Relaxed surfaces of Cu5Sn4 (P1)

Miller indices refer to the conventional cell with roughly a = 6.6 Å, b = 8.5 Å, c = 8.9 Å, alpha = 90.0°, beta = 89.5°, gamma = 108.6°. A slab's termination, or an adsorbate's site, needn't be the most stable one. Unless it was free, the lattice is the bulk crystal's, which may come from another functional.

A (1-10) slab (30 Cu and 24 Sn atoms), relaxed in r2SCAN with the first 22 atoms held:
54
Lattice="8.9293 0 0 -0.0459 8.9447 0 0 0 26.1473" pbc="T T F"
Sn 1.465 7.501 11.243
Sn 7.485 1.539 11.298
Sn 4.375 4.41 11.472
Cu 4.132 7.207 11.453
Cu 1.371 1.239 11.606
Cu 7.194 4.32 11.577
Sn 1.051 3.867 11.705
Sn 4.138 1.094 11.948
Sn 6.814 7.253 11.877
Cu 0.006 5.993 12.781
Cu 8.722 8.774 12.994
Cu 5.846 2.776 13.094
Cu 2.662 5.834 13.053
Sn 4.564 7.607 14.113
Sn 1.57 1.571 14.319
Sn 7.434 4.53 14.326
Cu 1.171 4.351 14.508
Cu 4.364 1.273 14.607
Sn 3.823 3.901 14.56
Cu 7.207 7.224 14.556
Sn 7.141 0.934 14.779
Sn 0.933 7.262 14.891
Cu 5.885 5.735 7.496
Sn 7.555 7.595 8.184
Sn 4.696 1.728 8.28
Sn 3.815 6.982 8.332
Sn 1.5 4.588 8.559
Sn 7.241 3.881 8.677
Cu 1.208 7.286 8.707
Sn 0.871 1.134 8.756
Cu 7.215 1.252 8.759
Cu 4.272 4.306 8.816
Cu 3.063 0.093 9.746
Cu 5.901 5.932 9.935
Cu 5.579 8.646 9.923
Cu 2.792 2.677 10.037
Cu 8.572 5.808 10.154
Cu 5.959 2.999 15.774
Cu 3.085 6.102 15.79
Cu 8.722 2.8 15.863
Cu 5.731 5.822 16.023
Cu 2.819 8.844 16.109
Cu 2.25 2.725 16.69
Cu 8.807 5.271 16.682
Cu 4.23 4.226 17.202
Sn 7.445 7.609 17.254
Cu 7.255 1.415 17.409
Cu 1.347 7.223 17.429
Sn 4.556 1.469 17.513
Sn 0.898 0.734 18.007
Sn 4.133 7.046 18.069
Cu 0.095 3.145 18.212
Sn 6.657 4.1 18.164
Sn 1.996 4.859 18.391

A (1-10) slab (30 Cu and 24 Sn atoms), relaxed in r2SCAN with the first 28 atoms held:
54
Lattice="8.9293 0 0 -0.0459 8.9447 0 0 0 26.1473" pbc="T T F"
Cu 5.885 5.735 6.246
Sn 7.555 7.595 6.934
Sn 4.696 1.728 7.03
Sn 3.815 6.982 7.082
Sn 1.5 4.588 7.309
Sn 7.241 3.881 7.427
Sn 0.871 1.134 7.506
Cu 7.215 1.252 7.509
Cu 1.208 7.286 7.457
Cu 4.272 4.306 7.566
Cu 3.063 0.093 8.496
Cu 5.901 5.932 8.685
Cu 5.579 8.646 8.673
Cu 2.792 2.677 8.787
Cu 8.572 5.808 8.904
Sn 7.485 1.539 10.048
Sn 1.465 7.501 9.993
Sn 4.375 4.41 10.222
Cu 4.132 7.207 10.203
Cu 7.194 4.32 10.327
Cu 1.371 1.239 10.356
Sn 1.051 3.867 10.455
Sn 6.814 7.253 10.627
Sn 4.138 1.094 10.698
Cu 0.006 5.993 11.531
Cu 8.722 8.774 11.744
Cu 5.846 2.776 11.844
Cu 2.662 5.834 11.803
Sn 1.555 1.504 13.005
Sn 4.505 7.554 13.01
Sn 7.408 4.564 13.054
Sn 3.808 3.891 13.328
Cu 7.177 7.21 13.279
Cu 4.342 1.252 13.411
Cu 1.205 4.447 13.403
Sn 7.085 0.865 13.523
Sn 0.92 7.262 13.669
Cu 8.699 2.773 14.542
Cu 5.975 2.989 14.515
Cu 3.032 6.039 14.615
Cu 5.745 5.788 14.834
Cu 2.78 8.843 14.913
Cu 2.235 2.632 15.368
Cu 8.702 5.255 15.457
Cu 4.211 4.165 15.961
Sn 7.422 7.609 16.009
Cu 7.255 1.381 16.137
Cu 1.306 7.186 16.209
Sn 4.562 1.446 16.284
Sn 0.889 0.694 16.809
Cu 0.056 3.092 16.904
Sn 4.11 7.02 16.856
Sn 6.612 4.035 16.962
Sn 1.951 4.786 17.083

A (1-10) slab (30 Cu and 24 Sn atoms), relaxed in r2SCAN with the first 29 atoms held:
54
Lattice="8.9293 0 0 -0.0459 8.9447 0 0 0 26.1473" pbc="T T F"
Sn 1.996 4.859 6.506
Cu 0.095 3.145 6.685
Sn 6.657 4.1 6.734
Sn 4.133 7.046 6.828
Sn 0.898 0.734 6.89
Sn 4.556 1.469 7.385
Cu 7.255 1.415 7.489
Cu 1.347 7.223 7.469
Sn 7.445 7.609 7.643
Cu 4.23 4.226 7.696
Cu 2.25 2.725 8.207
Cu 8.807 5.271 8.215
Cu 2.819 8.844 8.789
Cu 5.731 5.822 8.875
Cu 8.722 2.8 9.035
Cu 5.959 2.999 9.123
Cu 3.085 6.102 9.108
Sn 0.933 7.262 10.006
Sn 7.141 0.934 10.119
Cu 4.364 1.273 10.29
Sn 3.823 3.901 10.338
Cu 7.207 7.224 10.342
Cu 1.171 4.351 10.389
Sn 1.57 1.571 10.578
Sn 7.434 4.53 10.572
Sn 4.564 7.607 10.784
Cu 5.846 2.776 11.803
Cu 2.662 5.834 11.844
Cu 8.722 8.774 11.904
Cu -0.013 6.023 12.126
Sn 4.152 1.118 13.037
Sn 6.84 7.351 13.062
Cu 1.355 1.285 13.337
Sn 1.071 3.925 13.266
Cu 7.18 4.321 13.347
Sn 7.535 1.589 13.55
Sn 4.392 4.425 13.473
Cu 4.142 7.196 13.503
Sn 1.508 7.558 13.599
Cu 8.584 5.85 14.73
Cu 2.796 2.706 14.917
Cu 5.925 5.963 14.971
Cu 5.566 8.667 15.021
Cu 3.05 0.113 15.212
Cu 7.219 1.288 16.094
Cu 4.289 4.332 16.125
Cu 1.223 7.323 16.147
Sn 0.863 1.166 16.172
Sn 7.247 3.911 16.233
Sn 1.487 4.63 16.383
Sn 3.817 6.989 16.593
Sn 4.711 1.752 16.656
Sn 7.579 7.628 16.71
Cu 5.909 5.777 17.415

A (1-10) slab with H added as an adsorbate (30 Cu, 1 H and 24 Sn atoms), relaxed in r2SCAN with the first 29 atoms held:
55
Lattice="8.9293 0 0 -0.0459 8.9447 0 0 0 26.1473" pbc="T T F"
Sn 1.996 4.859 6.506
Cu 0.095 3.145 6.685
Sn 6.657 4.1 6.734
Sn 4.133 7.046 6.828
Sn 0.898 0.734 6.89
Sn 4.556 1.469 7.385
Cu 7.255 1.415 7.489
Cu 1.347 7.223 7.469
Sn 7.445 7.609 7.643
Cu 4.23 4.226 7.696
Cu 2.25 2.725 8.207
Cu 8.807 5.271 8.215
Cu 2.819 8.844 8.789
Cu 5.731 5.822 8.875
Cu 8.722 2.8 9.035
Cu 5.959 2.999 9.123
Cu 3.085 6.102 9.108
Sn 0.933 7.262 10.006
Sn 7.141 0.934 10.119
Cu 4.364 1.273 10.29
Sn 3.823 3.901 10.338
Cu 7.207 7.224 10.342
Cu 1.171 4.351 10.389
Sn 1.57 1.571 10.578
Sn 7.434 4.53 10.572
Sn 4.564 7.607 10.784
Cu 5.846 2.776 11.803
Cu 2.662 5.834 11.844
Cu 8.722 8.774 11.904
Cu -0.012 6.01 12.141
Sn 4.145 1.117 13.034
Sn 6.82 7.344 13.02
Cu 1.355 1.278 13.346
Sn 1.068 3.909 13.272
Cu 7.173 4.326 13.33
Sn 4.404 4.441 13.47
Cu 4.139 7.202 13.487
Sn 7.533 1.59 13.557
Sn 1.518 7.554 13.584
Cu 8.583 5.808 14.762
Cu 2.843 2.722 14.886
Cu 5.932 5.991 14.967
Cu 5.539 8.67 15.039
Cu 3.012 0.13 15.215
Cu 7.205 1.296 16.114
Cu 4.321 4.35 16.148
Cu 1.238 7.294 16.141
Sn 0.889 1.3 16.199
Sn 7.183 3.893 16.188
Sn 1.52 4.596 16.36
Sn 7.61 7.674 16.53
Sn 3.813 6.996 16.556
Sn 4.677 1.748 16.695
Cu 5.924 5.808 17.43
H 6.975 6.778 18.177

A (1-10) slab with H added as an adsorbate (30 Cu, 1 H and 24 Sn atoms), relaxed in r2SCAN with the first 29 atoms held:
55
Lattice="8.9293 0 0 -0.0459 8.9447 0 0 0 26.1473" pbc="T T F"
Sn 1.996 4.859 6.506
Cu 0.095 3.145 6.685
Sn 6.657 4.1 6.734
Sn 4.133 7.046 6.828
Sn 0.898 0.734 6.89
Sn 4.556 1.469 7.385
Cu 7.255 1.415 7.489
Cu 1.347 7.223 7.469
Sn 7.445 7.609 7.643
Cu 4.23 4.226 7.696
Cu 2.25 2.725 8.207
Cu 8.807 5.271 8.215
Cu 2.819 8.844 8.789
Cu 5.731 5.822 8.875
Cu 8.722 2.8 9.035
Cu 5.959 2.999 9.123
Cu 3.085 6.102 9.108
Sn 0.933 7.262 10.006
Sn 7.141 0.934 10.119
Cu 4.364 1.273 10.29
Sn 3.823 3.901 10.338
Cu 7.207 7.224 10.342
Cu 1.171 4.351 10.389
Sn 1.57 1.571 10.578
Sn 7.434 4.53 10.572
Sn 4.564 7.607 10.784
Cu 5.846 2.776 11.803
Cu 2.662 5.834 11.844
Cu 8.722 8.774 11.904
Cu -0.008 6.011 12.113
Sn 4.136 1.136 13.005
Sn 6.842 7.324 13.047
Cu 1.344 1.278 13.331
Sn 1.058 3.909 13.251
Cu 7.174 4.314 13.333
Cu 4.135 7.196 13.463
Sn 7.519 1.579 13.569
Sn 4.383 4.418 13.553
Sn 1.507 7.539 13.585
Cu 8.577 5.868 14.69
Cu 2.774 2.713 14.926
Cu 5.566 8.693 14.919
Cu 5.927 5.959 14.983
Cu 2.987 0.143 15.139
Cu 7.173 1.256 16.137
Cu 1.155 7.335 16.146
Sn 0.833 1.18 16.178
Sn 7.342 3.905 16.198
Cu 4.172 4.267 16.305
Sn 1.444 4.654 16.35
Sn 3.831 7.074 16.488
Sn 4.653 1.639 16.653
Sn 7.462 7.542 16.737
Cu 5.802 5.651 17.454
H 4.78 4.435 17.835

A (1-10) slab with CO added as an adsorbate (1 C, 30 Cu, 1 O and 24 Sn atoms), relaxed in r2SCAN with the first 29 atoms held:
56
Lattice="8.9293 0 0 -0.0459 8.9447 0 0 0 26.1473" pbc="T T F"
Sn 1.996 4.859 6.506
Cu 0.095 3.145 6.685
Sn 6.657 4.1 6.734
Sn 4.133 7.046 6.828
Sn 0.898 0.734 6.89
Sn 4.556 1.469 7.385
Cu 7.255 1.415 7.489
Cu 1.347 7.223 7.469
Sn 7.445 7.609 7.643
Cu 4.23 4.226 7.696
Cu 2.25 2.725 8.207
Cu 8.807 5.271 8.215
Cu 2.819 8.844 8.789
Cu 5.731 5.822 8.875
Cu 8.722 2.8 9.035
Cu 5.959 2.999 9.123
Cu 3.085 6.102 9.108
Sn 0.933 7.262 10.006
Sn 7.141 0.934 10.119
Cu 4.364 1.273 10.29
Sn 3.823 3.901 10.338
Cu 7.207 7.224 10.342
Cu 1.171 4.351 10.389
Sn 1.57 1.571 10.578
Sn 7.434 4.53 10.572
Sn 4.564 7.607 10.784
Cu 5.846 2.776 11.803
Cu 2.662 5.834 11.844
Cu 8.722 8.774 11.904
Cu -0.021 6.031 12.12
Sn 4.136 1.12 13.017
Sn 6.844 7.346 13.113
Sn 1.061 3.92 13.24
Cu 1.354 1.283 13.319
Cu 7.17 4.345 13.333
Sn 7.533 1.6 13.54
Sn 4.41 4.452 13.465
Cu 4.153 7.205 13.488
Sn 1.522 7.554 13.582
Cu 8.591 5.848 14.724
Cu 2.794 2.71 14.881
Cu 5.537 8.707 15.009
Cu 5.908 5.994 15.087
Cu 3.024 0.125 15.205
Sn 0.841 1.191 16.147
Cu 7.196 1.303 16.103
Cu 4.256 4.328 16.11
Cu 1.191 7.332 16.141
Sn 7.198 3.914 16.163
Sn 1.48 4.624 16.334
Sn 3.776 6.982 16.544
Sn 4.68 1.755 16.647
Sn 7.549 7.648 16.658
Cu 5.855 5.769 17.541
C 5.863 5.474 19.332
O 5.913 5.298 20.455

A (1-10) slab with CO added as an adsorbate (1 C, 30 Cu, 1 O and 24 Sn atoms), relaxed in r2SCAN with the first 28 atoms held:
56
Lattice="8.9293 0 0 -0.0459 8.9447 0 0 0 26.1473" pbc="T T F"
Cu 5.885 5.735 6.246
Sn 7.555 7.595 6.934
Sn 4.696 1.728 7.03
Sn 3.815 6.982 7.082
Sn 1.5 4.588 7.309
Sn 7.241 3.881 7.427
Sn 0.871 1.134 7.506
Cu 7.215 1.252 7.509
Cu 1.208 7.286 7.457
Cu 4.272 4.306 7.566
Cu 3.063 0.093 8.496
Cu 5.901 5.932 8.685
Cu 5.579 8.646 8.673
Cu 2.792 2.677 8.787
Cu 8.572 5.808 8.904
Sn 7.485 1.539 10.048
Sn 1.465 7.501 9.993
Sn 4.375 4.41 10.222
Cu 4.132 7.207 10.203
Cu 7.194 4.32 10.327
Cu 1.371 1.239 10.356
Sn 1.051 3.867 10.455
Sn 6.814 7.253 10.627
Sn 4.138 1.094 10.698
Cu 0.006 5.993 11.531
Cu 8.722 8.774 11.744
Cu 5.846 2.776 11.844
Cu 2.662 5.834 11.803
Sn 4.472 7.519 12.972
Sn 1.533 1.546 13.112
Sn 7.427 4.575 13.126
Sn 3.794 3.876 13.345
Cu 1.178 4.382 13.297
Cu 7.154 7.251 13.263
Cu 4.381 1.233 13.355
Sn 7.152 0.916 13.513
Sn 0.887 7.228 13.672
Cu 5.938 2.971 14.481
Cu 5.666 5.841 14.732
Cu 2.932 5.956 14.677
Cu 8.672 2.843 14.777
Cu 2.839 8.765 14.765
Cu 2.089 3.267 15.532
Cu 0.257 5.187 15.614
Cu 4.294 4.264 16.046
Sn 7.515 7.525 15.989
Cu 7.173 1.358 16.117
Sn 4.404 1.563 16.19
Cu 1.367 7.315 16.248
Sn 0.954 0.888 16.4
Sn 6.8 4.192 16.706
Sn 4.197 7.205 16.74
Cu 0.192 3.205 17.296
Sn 2.222 5.105 17.486
C 0.12 2.904 19.101
O 0.06 2.7 20.219

A (01-1) slab (30 Cu and 24 Sn atoms), relaxed in r2SCAN with the first 22 atoms held:
54
Lattice="6.6346 0 0 2.6119 12.0158 0 0 0 26.1184" pbc="T T F"
Sn 7.896 7.329 11.198
Sn 6.617 10.916 11.329
Cu 1.67 0.457 11.503
Sn 2.471 3.074 11.627
Cu 6.891 4.639 11.594
Cu 5.517 8.51 11.559
Sn 3.23 9.976 11.818
Sn 6.115 2.039 11.915
Sn 4.521 5.98 11.86
Cu 3.678 1.117 13.013
Cu 2.204 5.3 13.115
Cu 7.589 9.182 13.106
Cu 6.554 6.628 13.349
Sn 1.368 0.379 14.142
Sn 5.168 8.687 14.214
Sn 6.535 4.258 14.424
Cu 5.577 1.761 14.519
Cu 4.248 5.872 14.567
Cu 2.819 9.905 14.643
Sn 3.264 3.288 14.773
Sn 1.937 7.336 14.835
Sn 7 11.244 14.758
Sn 4.639 2.243 7.608
Cu 6.19 0.194 7.777
Sn 4.003 5.596 8.028
Sn 2.308 9.615 8.168
Sn 2.072 0.661 8.286
Cu 1.708 7.064 8.606
Sn 7.043 4.772 8.685
Cu 6.799 11.152 8.727
Sn 6.052 8.382 8.767
Cu 2.621 3.18 8.994
Cu 6.793 2.197 9.304
Cu 4.534 10.38 9.626
Cu 3.672 7.879 9.942
Cu 4.893 3.872 10.13
Cu 4.125 1.36 10.243
Cu 8.903 11.825 10.17
Cu 2.594 5.323 10.288
Cu 6.182 6.642 15.982
Cu 0.867 2.385 16.058
Cu 4.752 10.505 16.178
Cu 3.931 8.011 16.306
Cu 9.157 11.943 16.27
Sn 5.095 1.901 17.279
Cu 2.811 3.231 17.33
Cu 1.666 7.219 17.415
Cu 6.913 11.213 17.351
Sn 4.058 5.526 17.468
Sn 7.227 4.73 17.602
Sn 2.117 0.657 17.823
Sn 2.508 9.891 17.932
Sn 6.117 8.688 17.955
Cu 3.78 7.805 18.699

A (01-1) slab (30 Cu and 24 Sn atoms), relaxed in r2SCAN with the first 27 atoms held:
54
Lattice="6.6346 0 0 2.6119 12.0158 0 0 0 26.1184" pbc="T T F"
Sn 4.639 2.243 6.358
Cu 6.19 0.194 6.527
Sn 4.003 5.596 6.778
Sn 2.308 9.615 6.918
Sn 2.072 0.661 7.036
Sn 7.043 4.772 7.435
Cu 1.708 7.064 7.356
Sn 6.052 8.382 7.517
Cu 6.799 11.152 7.477
Cu 2.621 3.18 7.744
Cu 6.793 2.197 8.054
Cu 4.534 10.38 8.376
Cu 3.672 7.879 8.692
Cu 4.893 3.872 8.88
Cu 8.903 11.825 8.92
Cu 4.125 1.36 8.993
Cu 2.594 5.323 9.038
Sn 7.896 7.329 9.948
Sn 6.617 10.916 10.079
Cu 1.67 0.457 10.253
Cu 6.891 4.639 10.344
Cu 5.517 8.51 10.309
Sn 2.471 3.074 10.377
Sn 4.521 5.98 10.61
Sn 3.23 9.976 10.568
Sn 6.115 2.039 10.665
Cu 3.678 1.117 11.763
Cu 7.638 9.2 11.847
Cu 2.206 5.298 11.859
Cu 6.554 6.632 12.093
Sn 1.404 0.401 12.958
Sn 5.249 8.739 12.963
Cu 5.608 1.792 13.271
Sn 6.536 4.321 13.308
Cu 4.217 5.893 13.391
Sn 3.312 3.293 13.485
Cu 2.837 9.921 13.469
Sn 7.094 11.293 13.481
Sn 1.937 7.345 13.594
Cu 0.892 2.408 14.842
Cu 6.197 6.675 14.757
Cu 4.806 10.541 14.924
Cu 3.959 8.041 15.037
Cu 9.192 11.981 15.071
Sn 5.114 1.936 16.044
Cu 2.845 3.271 16.054
Cu 6.948 11.243 16.085
Cu 1.692 7.255 16.18
Sn 4.072 5.562 16.255
Sn 7.255 4.765 16.411
Sn 2.16 0.69 16.59
Sn 6.14 8.73 16.708
Sn 2.535 9.91 16.686
Cu 3.815 7.841 17.452

A (01-1) slab (30 Cu and 24 Sn atoms), relaxed in r2SCAN with the first 28 atoms held:
54
Lattice="6.6346 0 0 2.6119 12.0158 0 0 0 26.1184" pbc="T T F"
Cu 3.78 7.805 6.169
Sn 6.117 8.688 6.914
Sn 2.508 9.891 6.937
Sn 2.117 0.657 7.046
Sn 7.227 4.73 7.266
Sn 4.058 5.526 7.401
Cu 2.811 3.231 7.538
Cu 1.666 7.219 7.453
Cu 6.913 11.213 7.517
Sn 5.095 1.901 7.589
Cu 3.931 8.011 8.562
Cu 9.157 11.943 8.598
Cu 4.752 10.505 8.69
Cu 0.867 2.385 8.811
Cu 6.182 6.642 8.886
Sn 1.937 7.336 10.034
Sn 3.264 3.288 10.096
Sn 7 11.244 10.11
Cu 2.819 9.905 10.225
Cu 5.577 1.761 10.35
Cu 4.248 5.872 10.301
Sn 6.535 4.258 10.444
Sn 1.368 0.379 10.726
Sn 5.168 8.687 10.654
Cu 6.554 6.628 11.519
Cu 2.204 5.3 11.754
Cu 7.589 9.182 11.763
Cu 3.678 1.117 11.856
Sn 6.066 2.026 12.906
Sn 3.179 9.928 12.921
Sn 4.579 5.972 13.086
Sn 2.535 3.045 13.25
Cu 6.945 4.627 13.325
Cu 5.515 8.552 13.323
Sn 6.661 10.999 13.478
Cu 1.774 0.548 13.656
Sn 7.861 7.357 13.716
Cu 2.579 5.32 14.567
Cu 4.922 3.861 14.746
Cu 8.932 11.744 14.669
Cu 4.227 1.351 14.756
Cu 3.659 7.877 14.917
Cu 4.538 10.366 15.104
Cu 6.876 2.161 15.44
Cu 2.655 3.157 15.881
Sn 6.034 8.399 16.113
Cu 6.789 11.094 16.103
Sn 7.076 4.726 16.23
Cu 1.697 7.058 16.282
Sn 2.095 0.621 16.614
Sn 2.334 9.627 16.676
Sn 4.011 5.608 16.831
Cu 6.156 0.233 17.025
Sn 4.74 2.374 17.284

A (01-1) slab with H added as an adsorbate (30 Cu, 1 H and 24 Sn atoms), relaxed in r2SCAN with the first 27 atoms held:
55
Lattice="6.6346 0 0 2.6119 12.0158 0 0 0 26.1184" pbc="T T F"
Sn 4.639 2.243 6.358
Cu 6.19 0.194 6.527
Sn 4.003 5.596 6.778
Sn 2.308 9.615 6.918
Sn 2.072 0.661 7.036
Sn 7.043 4.772 7.435
Cu 1.708 7.064 7.356
Sn 6.052 8.382 7.517
Cu 6.799 11.152 7.477
Cu 2.621 3.18 7.744
Cu 6.793 2.197 8.054
Cu 4.534 10.38 8.376
Cu 3.672 7.879 8.692
Cu 4.893 3.872 8.88
Cu 8.903 11.825 8.92
Cu 4.125 1.36 8.993
Cu 2.594 5.323 9.038
Sn 7.896 7.329 9.948
Sn 6.617 10.916 10.079
Cu 1.67 0.457 10.253
Cu 6.891 4.639 10.344
Cu 5.517 8.51 10.309
Sn 2.471 3.074 10.377
Sn 4.521 5.98 10.61
Sn 3.23 9.976 10.568
Sn 6.115 2.039 10.665
Cu 3.678 1.117 11.763
Cu 7.638 9.195 11.848
Cu 2.199 5.3 11.854
Cu 6.552 6.646 12.109
Sn 5.207 8.759 12.916
Sn 1.399 0.415 12.956
Cu 5.603 1.795 13.277
Sn 6.534 4.323 13.306
Cu 4.229 5.904 13.37
Sn 3.306 3.301 13.486
Cu 2.816 9.927 13.49
Sn 7.086 11.298 13.478
Sn 1.957 7.336 13.589
Cu 0.89 2.42 14.85
Cu 6.198 6.664 14.782
Cu 4.806 10.565 14.936
Cu 3.967 8.072 15.03
Cu 9.191 11.993 15.061
Sn 5.121 1.951 16.054
Cu 2.85 3.281 16.059
Cu 6.966 11.298 16.102
Sn 4.063 5.574 16.238
Cu 1.774 7.251 16.195
Sn 7.277 4.781 16.42
Sn 6.232 8.775 16.492
Sn 2.166 0.724 16.606
Sn 2.594 9.971 16.728
Cu 3.895 7.886 17.465
H 5.312 8.293 18.157

A (01-1) slab with H added as an adsorbate (30 Cu, 1 H and 24 Sn atoms), relaxed in r2SCAN with the first 27 atoms held:
55
Lattice="6.6346 0 0 2.6119 12.0158 0 0 0 26.1184" pbc="T T F"
Sn 4.639 2.243 6.358
Cu 6.19 0.194 6.527
Sn 4.003 5.596 6.778
Sn 2.308 9.615 6.918
Sn 2.072 0.661 7.036
Sn 7.043 4.772 7.435
Cu 1.708 7.064 7.356
Sn 6.052 8.382 7.517
Cu 6.799 11.152 7.477
Cu 2.621 3.18 7.744
Cu 6.793 2.197 8.054
Cu 4.534 10.38 8.376
Cu 3.672 7.879 8.692
Cu 4.893 3.872 8.88
Cu 8.903 11.825 8.92
Cu 4.125 1.36 8.993
Cu 2.594 5.323 9.038
Sn 7.896 7.329 9.948
Sn 6.617 10.916 10.079
Cu 1.67 0.457 10.253
Cu 6.891 4.639 10.344
Cu 5.517 8.51 10.309
Sn 2.471 3.074 10.377
Sn 4.521 5.98 10.61
Sn 3.23 9.976 10.568
Sn 6.115 2.039 10.665
Cu 3.678 1.117 11.763
Cu 7.632 9.173 11.85
Cu 2.199 5.31 11.883
Cu 6.571 6.626 12.104
Sn 1.404 0.408 12.927
Sn 5.226 8.717 12.95
Cu 5.59 1.773 13.265
Sn 6.509 4.295 13.286
Cu 4.21 5.892 13.387
Cu 2.824 9.924 13.435
Sn 3.306 3.293 13.485
Sn 7.078 11.272 13.465
Sn 1.915 7.353 13.667
Cu 6.187 6.686 14.742
Cu 0.895 2.379 14.807
Cu 4.808 10.558 14.852
Cu 3.942 8.031 15.044
Cu 9.164 11.998 14.996
Sn 5.096 1.916 16.036
Cu 2.816 3.286 16.055
Cu 6.955 11.166 16.088
Sn 4.24 5.485 16.264
Cu 8.143 7.251 16.27
Sn 7.224 4.693 16.382
Sn 2.151 0.653 16.6
Sn 5.942 8.744 16.742
Sn 2.704 10.05 16.69
Cu 3.595 7.748 17.461
H 2.111 7.119 17.773

A (01-1) slab with H added as an adsorbate (30 Cu, 1 H and 24 Sn atoms), relaxed in r2SCAN with the first 28 atoms held:
55
Lattice="6.6346 0 0 2.6119 12.0158 0 0 0 26.1184" pbc="T T F"
Cu 3.78 7.805 6.169
Sn 6.117 8.688 6.914
Sn 2.508 9.891 6.937
Sn 2.117 0.657 7.046
Sn 7.227 4.73 7.266
Sn 4.058 5.526 7.401
Cu 2.811 3.231 7.538
Cu 1.666 7.219 7.453
Cu 6.913 11.213 7.517
Sn 5.095 1.901 7.589
Cu 3.931 8.011 8.562
Cu 9.157 11.943 8.598
Cu 4.752 10.505 8.69
Cu 0.867 2.385 8.811
Cu 6.182 6.642 8.886
Sn 1.937 7.336 10.034
Sn 3.264 3.288 10.096
Sn 7 11.244 10.11
Cu 2.819 9.905 10.225
Cu 5.577 1.761 10.35
Cu 4.248 5.872 10.301
Sn 6.535 4.258 10.444
Sn 1.368 0.379 10.726
Sn 5.168 8.687 10.654
Cu 6.554 6.628 11.519
Cu 2.204 5.3 11.754
Cu 7.589 9.182 11.763
Cu 3.678 1.117 11.856
Sn 6.048 2.024 12.89
Sn 3.184 9.925 12.914
Sn 4.587 5.959 13.051
Sn 2.561 3.025 13.269
Cu 6.965 4.615 13.345
Cu 5.544 8.564 13.317
Sn 6.71 11.033 13.547
Cu 1.777 0.524 13.578
Sn 7.874 7.353 13.699
Cu 2.599 5.307 14.567
Cu 4.915 3.913 14.727
Cu 8.986 11.746 14.693
Cu 3.676 7.833 14.834
Cu 4.325 1.378 14.907
Cu 4.578 10.349 15.075
Cu 6.864 2.205 15.387
Cu 2.69 3.129 15.902
Sn 6.03 8.372 16.114
Cu 6.722 11.067 16.249
Sn 7.109 4.732 16.254
Cu 1.702 7.059 16.265
Sn 1.979 0.62 16.567
Sn 2.401 9.633 16.585
Sn 4.029 5.72 16.828
Cu 5.983 0.364 17.019
Sn 4.887 2.72 17.334
H 7.288 11.687 17.684

A (01-1) slab with H added as an adsorbate (30 Cu, 1 H and 24 Sn atoms), relaxed in r2SCAN with the first 27 atoms held:
55
Lattice="6.6346 0 0 2.6119 12.0158 0 0 0 26.1184" pbc="T T F"
Sn 4.639 2.243 6.358
Cu 6.19 0.194 6.527
Sn 4.003 5.596 6.778
Sn 2.308 9.615 6.918
Sn 2.072 0.661 7.036
Sn 7.043 4.772 7.435
Cu 1.708 7.064 7.356
Sn 6.052 8.382 7.517
Cu 6.799 11.152 7.477
Cu 2.621 3.18 7.744
Cu 6.793 2.197 8.054
Cu 4.534 10.38 8.376
Cu 3.672 7.879 8.692
Cu 4.893 3.872 8.88
Cu 8.903 11.825 8.92
Cu 4.125 1.36 8.993
Cu 2.594 5.323 9.038
Sn 7.896 7.329 9.948
Sn 6.617 10.916 10.079
Cu 1.67 0.457 10.253
Cu 6.891 4.639 10.344
Cu 5.517 8.51 10.309
Sn 2.471 3.074 10.377
Sn 4.521 5.98 10.61
Sn 3.23 9.976 10.568
Sn 6.115 2.039 10.665
Cu 3.678 1.117 11.763
Cu 7.642 9.203 11.843
Cu 2.192 5.295 11.867
Cu 6.545 6.634 12.103
Sn 1.411 0.429 12.954
Sn 5.253 8.745 12.972
Cu 5.626 1.792 13.267
Sn 6.547 4.321 13.323
Cu 4.232 5.915 13.325
Sn 3.306 3.277 13.478
Cu 2.842 9.914 13.486
Sn 7.119 11.303 13.474
Sn 1.921 7.352 13.592
Cu 6.159 6.669 14.811
Cu 0.904 2.42 14.871
Cu 4.832 10.585 14.894
Cu 3.947 8.041 15.046
Cu 9.232 11.98 15.082
Sn 5.129 1.946 16.03
Cu 2.865 3.282 16.078
Cu 6.98 11.284 16.085
Cu 1.675 7.283 16.166
Sn 4.057 5.569 16.287
Sn 7.281 4.782 16.434
Sn 2.189 0.702 16.629
Sn 6.139 8.808 16.651
Sn 2.554 9.891 16.667
Cu 3.842 7.86 17.508
H 4.389 6.496 18.092

A (01-1) slab with CO added as an adsorbate (1 C, 30 Cu, 1 O and 24 Sn atoms), relaxed in r2SCAN with the first 27 atoms held:
56
Lattice="6.6346 0 0 2.6119 12.0158 0 0 0 26.1184" pbc="T T F"
Sn 4.639 2.243 6.358
Cu 6.19 0.194 6.527
Sn 4.003 5.596 6.778
Sn 2.308 9.615 6.918
Sn 2.072 0.661 7.036
Sn 7.043 4.772 7.435
Cu 1.708 7.064 7.356
Sn 6.052 8.382 7.517
Cu 6.799 11.152 7.477
Cu 2.621 3.18 7.744
Cu 6.793 2.197 8.054
Cu 4.534 10.38 8.376
Cu 3.672 7.879 8.692
Cu 4.893 3.872 8.88
Cu 8.903 11.825 8.92
Cu 4.125 1.36 8.993
Cu 2.594 5.323 9.038
Sn 7.896 7.329 9.948
Sn 6.617 10.916 10.079
Cu 1.67 0.457 10.253
Cu 6.891 4.639 10.344
Cu 5.517 8.51 10.309
Sn 2.471 3.074 10.377
Sn 4.521 5.98 10.61
Sn 3.23 9.976 10.568
Sn 6.115 2.039 10.665
Cu 3.678 1.117 11.763
Cu 2.203 5.3 11.852
Cu 7.627 9.192 11.852
Cu 6.561 6.642 12.085
Sn 1.399 0.419 12.944
Sn 5.242 8.717 13.019
Cu 5.605 1.797 13.269
Sn 6.546 4.317 13.283
Cu 4.229 5.893 13.362
Sn 3.302 3.294 13.487
Cu 2.847 9.919 13.457
Sn 7.105 11.296 13.464
Sn 1.969 7.349 13.583
Cu 6.201 6.671 14.739
Cu 0.883 2.42 14.843
Cu 4.806 10.591 14.907
Cu 3.944 8.057 15.149
Cu 9.195 11.989 15.056
Sn 5.112 1.946 16.037
Cu 2.835 3.283 16.062
Cu 6.943 11.283 16.076
Sn 4.05 5.566 16.19
Cu 1.682 7.25 16.163
Sn 7.242 4.78 16.407
Sn 2.162 0.724 16.59
Sn 6.154 8.765 16.606
Sn 2.504 9.909 16.642
Cu 3.801 7.858 17.57
C 3.831 7.574 19.36
O 3.885 7.384 20.48
